Relaxed crystal structures

LiSi2BO6 (I-4), relaxed in r2SCAN:
{"group": "I-4", "cell": {"a": 4.405, "c": 21.595}, "sites": [["Li", "4f", 0, 0.5, 0.9227], ["B", "4f", 0, 0.5, 0.0804], ["Si", "2a", 0, 0, 0], ["Si", "4e", 0, 0, 0.6605], ["Si", "2d", 0, 0.5, 0.75], ["O", "8g", 0.1513, 0.2646, 0.0422], ["O", "8g", 0.2391, 0.6527, 0.1175], ["O", "8g", 0.6544, 0.7529, 0.2047]]}

LiSi2BO6 (P1), relaxed in r2SCAN:
{"group": "P1", "cell": {"a": 4.488, "b": 4.698, "c": 11.49, "alpha": 94.42, "beta": 89.74, "gamma": 61.26}, "sites": [["Li", "1a", 0.3333, 0.3333, 0.1667], ["Li", "1a", -0.0174, -0.0105, 0.4922], ["B", "1a", 0.6942, 0.646, 0.0972], ["B", "1a", 0.326, 0.3161, 0.4214], ["Si", "1a", 0.0206, -0.0206, 0.0195], ["Si", "1a", 0.6627, 0.6468, 0.3427], ["Si", "1a", 0.3084, 0.3209, 0.6624], ["Si", "1a", -0.0311, -0.0103, 0.7598], ["O", "1a", 0.3408, 0.9168, 0.1001], ["O", "1a", 0.9188, 0.6938, 1.0204], ["O", "1a", 0.7004, 0.3317, 0.066], ["O", "1a", 0.1294, -0.0171, 0.8833], ["O", "1a", 0.9666, 0.5736, 0.4343], ["O", "1a", 0.5219, 0.3827, 0.3358], ["O", "1a", 0.3394, 0.0002, 0.3893], ["O", "1a", 0.8262, 0.6364, 0.2164], ["O", "1a", 0.5771, 0.2677, 0.762], ["O", "1a", 0.1813, 0.0491, 0.6561], ["O", "1a", -0.0256, 0.6589, 0.7058], ["O", "1a", 0.4812, 0.305, 0.5365]]}

LiSi2BO6 (C2), relaxed in r2SCAN:
{"group": "I2", "cell": {"a": 4.48, "b": 20.998, "c": 4.51, "beta": 90.31}, "sites": [["Li", "2a", 0, 0.488, 0], ["Li", "2a", 0, 0.1461, 0], ["B", "2b", 0.5, 0.076, 0], ["B", "2b", 0.5, 0.4169, 0], ["Si", "2a", 0, -0.0038, 0], ["Si", "2a", 0, 0.6559, 0], ["Si", "2a", 0, 0.3395, 0], ["Si", "2b", 0.5, 0.7491, 0], ["O", "4c", 0.2698, 0.0396, 0.147], ["O", "4c", 0.8523, 0.9583, 0.2736], ["O", "4c", 0.6502, 0.1171, 0.2287], ["O", "4c", 0.7656, 0.8805, 0.6424], ["O", "4c", 0.7598, 0.2, 0.652], ["O", "4c", 0.3522, 0.7909, 0.7444]]}
